Relaxed structures from a DFT study of the aqueous cleavage of the Si-O bond of SiH3-OH by HF2⁻; 3 further explicit waters

They can include metastable forms and fragments. Learned potentials proposed many of the starting structures.

The reactants' complex (2 F, 11 H, 4 O and 1 Si atoms, charge -1, singlet), relaxed in B3LYP-D4 in a continuum of water:
18
pbc="F F F"
Si 1.883 2.137 -0.101
O 0.917 1.123 -0.986
F -0.144 -2.554 0.184
F 1.514 -1.419 -0.905
O -1.122 -0.791 1.987
O -2.276 -1.632 -1.352
O -1.771 0.889 -0.152
H 3.274 2.139 -0.62
H 1.91 1.738 1.329
H 1.295 3.49 -0.232
H 1.147 0.155 -0.988
H 0.713 -1.987 -0.371
H -0.391 -0.471 2.536
H -0.722 -1.475 1.402
H -1.565 -2.086 -0.856
H -2.202 -0.706 -1.034
H -1.584 0.399 0.681
H -0.876 1.051 -0.521

The products' complex (2 F, 11 H, 4 O and 1 Si atoms, charge -1, singlet), relaxed in B3LYP-D4 in a continuum of water:
18
pbc="F F F"
Si 1.225 -1.062 1.078
O 1.056 2.684 0.275
F 2.131 0.481 1.321
F 0.334 -2.594 0.841
O -1.259 -0.131 -2.224
O -1.459 1.706 -0.198
O -1.765 -2.566 -0.923
H 1.389 -0.917 -0.391
H 0.043 -0.466 1.752
H 2.255 -1.776 1.875
H -1.028 -2.614 -0.279
H -1.301 0.545 -1.501
H -0.323 -0.166 -2.473
H 1.068 3.383 0.947
H -1.695 1.214 0.603
H 1.503 1.912 0.698
H -1.608 -1.719 -1.4
H -0.565 2.087 -0.003

An intermediate (2 F, 11 H, 4 O and 1 Si atoms, charge -1, singlet), relaxed in B3LYP-D4 in a continuum of water:
18
pbc="F F F"
Si 0.641 -1.137 -1.938
O -0.536 0.351 -1.178
F 1.595 -2.385 -2.632
F -1.704 -0.276 0.967
O -0.463 -2.465 1.682
O -0.444 1.62 2.214
O 0.756 2.485 -0.085
H 1.334 -1.154 -0.629
H -0.642 -1.861 -2.073
H 1.029 -0.11 -2.93
H -0.019 1.15 -0.892
H -1.047 0.075 -0.344
H 0.408 -2.398 1.262
H -0.934 -1.632 1.41
H -1.094 2.241 2.575
H -0.98 0.891 1.789
H 0.387 2.256 0.807
H 1.713 2.35 -0.006

An intermediate (2 F, 11 H, 4 O and 1 Si atoms, charge -1, singlet), relaxed in B3LYP-D4 in a continuum of water:
18
pbc="F F F"
Si -0.929 -1.963 -0.094
O 0.588 -0.827 0.023
F 2.694 -1.855 0.303
F -2.337 -3.017 -0.136
O 0.626 1.153 -1.924
O 0.039 3.006 0.027
O 0.312 1.069 1.949
H -1.789 -0.751 -0.168
H -0.504 -2.523 1.215
H -0.404 -2.548 -1.358
H 0.639 -0.185 -0.726
H 1.724 -1.379 0.164
H 0.366 1.877 -1.301
H -0.13 1.055 -2.524
H -0.875 3.329 0.005
H 0.07 2.368 0.785
H -0.492 0.872 2.454
H 0.404 0.317 1.306
